Relaxed structures from a DFT study of Hf(NH)Br adsorbed on Hf/N-terminated HfN(100)

They can include metastable forms and reference structures, such as a clean host or a free molecule. Learned potentials proposed many of the starting structures, and made any amorphous part.

A slab (BrHHf41N41), relaxed in rev-vdW-DF2 with the first 40 atoms held:
84
Lattice="10.1277 0 0 0 10.1277 0 0 0 22.5" pbc="T T F"
N 0.01 0 6
Hf 5.074 0 6
N 3.048 1.013 6
Hf 8.112 1.013 6
Hf 1.023 2.026 6
N 6.087 2.026 6
Hf 4.061 3.038 6
N 9.125 3.038 6
N 2.035 4.051 6
Hf 7.099 4.051 6
Hf 0.01 5.064 6
N 5.074 5.064 6
Hf 3.048 6.077 6
N 8.112 6.077 6
N 1.023 7.089 6
Hf 6.087 7.089 6
N 4.061 8.102 6
Hf 9.125 8.102 6
Hf 2.035 9.115 6
N 7.099 9.115 6
Hf 0.01 0 8.265
N 5.074 0 8.265
Hf 3.048 1.013 8.265
N 8.112 1.013 8.265
N 1.023 2.026 8.265
Hf 6.087 2.026 8.265
N 4.061 3.038 8.265
Hf 9.125 3.038 8.265
Hf 2.035 4.051 8.265
N 7.099 4.051 8.265
N 0.01 5.064 8.265
Hf 5.074 5.064 8.265
N 3.048 6.077 8.265
Hf 8.112 6.077 8.265
Hf 1.023 7.089 8.265
N 6.087 7.089 8.265
Hf 4.061 8.102 8.265
N 9.125 8.102 8.265
N 2.035 9.115 8.265
Hf 7.099 9.115 8.265
Hf 5.105 0.015 10.517
Hf 0.995 2.018 10.524
Hf 4.082 3.026 10.522
Hf 7.104 4.019 10.519
Hf 0 5.05 10.524
Hf 3.05 6.076 10.509
Hf 6.099 7.102 10.523
Hf 9.115 8.13 10.525
Hf 2.017 9.127 10.528
N 0.001 0.006 10.555
N 3.05 1.013 10.556
Hf 8.106 1.017 10.64
N 6.084 2.026 10.576
N 9.12 3.035 10.566
N 2.039 4.047 10.558
N 5.079 5.065 10.559
N 8.113 6.073 10.562
N 1.02 7.086 10.555
N 4.059 8.111 10.559
N 7.101 9.121 10.565
Hf 3.038 1.008 12.697
Hf 2.053 4.057 12.701
Hf 5.073 5.086 12.701
Hf 8.115 6.079 12.703
Hf 1.023 7.079 12.702
Hf 4.043 8.097 12.699
N 1.046 2.04 12.799
N 4.043 3.051 12.84
Hf 9.17 3.103 12.806
N 7.094 4.081 12.768
N 3.047 6.076 12.841
N 9.134 8.079 12.801
Hf 7.073 9.042 12.805
N 2.07 9.098 12.82
Hf 0.079 10.091 12.798
N 5.046 10.109 12.765
N 8.104 1.016 12.854
Hf 6.017 2.062 12.942
N 0.018 5.079 12.862
N 6.079 7.075 12.86
Hf 8.089 1.024 14.923
N 6.32 1.901 15.048
H 5.646 2.22 15.746
Br 0.253 10.009 15.663

A slab (BrHHf41N41), relaxed in rev-vdW-DF2 with the first 40 atoms held:
84
Lattice="10.1277 0 0 0 10.1277 0 0 0 22.5" pbc="T T F"
N 0.01 0 6
Hf 5.074 0 6
N 3.048 1.013 6
Hf 8.112 1.013 6
Hf 1.023 2.026 6
N 6.087 2.026 6
Hf 4.061 3.038 6
N 9.125 3.038 6
N 2.035 4.051 6
Hf 7.099 4.051 6
Hf 0.01 5.064 6
N 5.074 5.064 6
Hf 3.048 6.077 6
N 8.112 6.077 6
N 1.023 7.089 6
Hf 6.087 7.089 6
N 4.061 8.102 6
Hf 9.125 8.102 6
Hf 2.035 9.115 6
N 7.099 9.115 6
Hf 0.01 0 8.265
N 5.074 0 8.265
Hf 3.048 1.013 8.265
N 8.112 1.013 8.265
N 1.023 2.026 8.265
Hf 6.087 2.026 8.265
N 4.061 3.038 8.265
Hf 9.125 3.038 8.265
Hf 2.035 4.051 8.265
N 7.099 4.051 8.265
N 0.01 5.064 8.265
Hf 5.074 5.064 8.265
N 3.048 6.077 8.265
Hf 8.112 6.077 8.265
Hf 1.023 7.089 8.265
N 6.087 7.089 8.265
Hf 4.061 8.102 8.265
N 9.125 8.102 8.265
N 2.035 9.115 8.265
Hf 7.099 9.115 8.265
Hf 8.11 1.011 10.512
Hf 1.035 2.041 10.526
Hf 4.052 3.065 10.524
Hf 7.09 4.057 10.521
Hf 0.043 5.073 10.527
Hf 6.066 7.087 10.512
Hf 9.149 8.086 10.516
Hf 2.044 9.08 10.516
Hf 5.068 10.115 10.52
N 0.016 0.002 10.558
N 3.051 1.004 10.566
N 6.08 2.027 10.559
N 9.126 3.041 10.558
N 2.037 4.054 10.557
N 5.064 5.071 10.58
N 8.115 6.075 10.557
N 1.016 7.091 10.565
N 4.058 8.098 10.588
N 7.108 9.108 10.552
Hf 3.03 6.076 10.652
Hf 0.008 0.013 12.695
Hf 3.054 1.002 12.708
Hf 6.088 2.013 12.706
Hf 9.105 3.029 12.699
Hf 8.109 6.074 12.698
Hf 7.118 9.12 12.695
N 8.115 1.009 12.846
N 1.004 1.981 12.818
N 4.082 3.015 12.788
Hf 2.021 3.953 12.811
N 10.106 5.042 12.782
Hf 5.133 5.062 12.789
N 6.13 7.106 12.778
Hf 4.135 8.135 12.816
N 9.11 8.109 12.824
N 2.04 9.137 12.768
N 5.087 0.004 12.853
N 7.112 4.048 12.851
N 3.021 6.073 12.868
Hf 0.974 7.121 12.922
Hf 2.92 5.928 14.957
N 1.32 7.072 15.011
Br 2.277 3.493 15.736
H 0.743 7.367 15.803
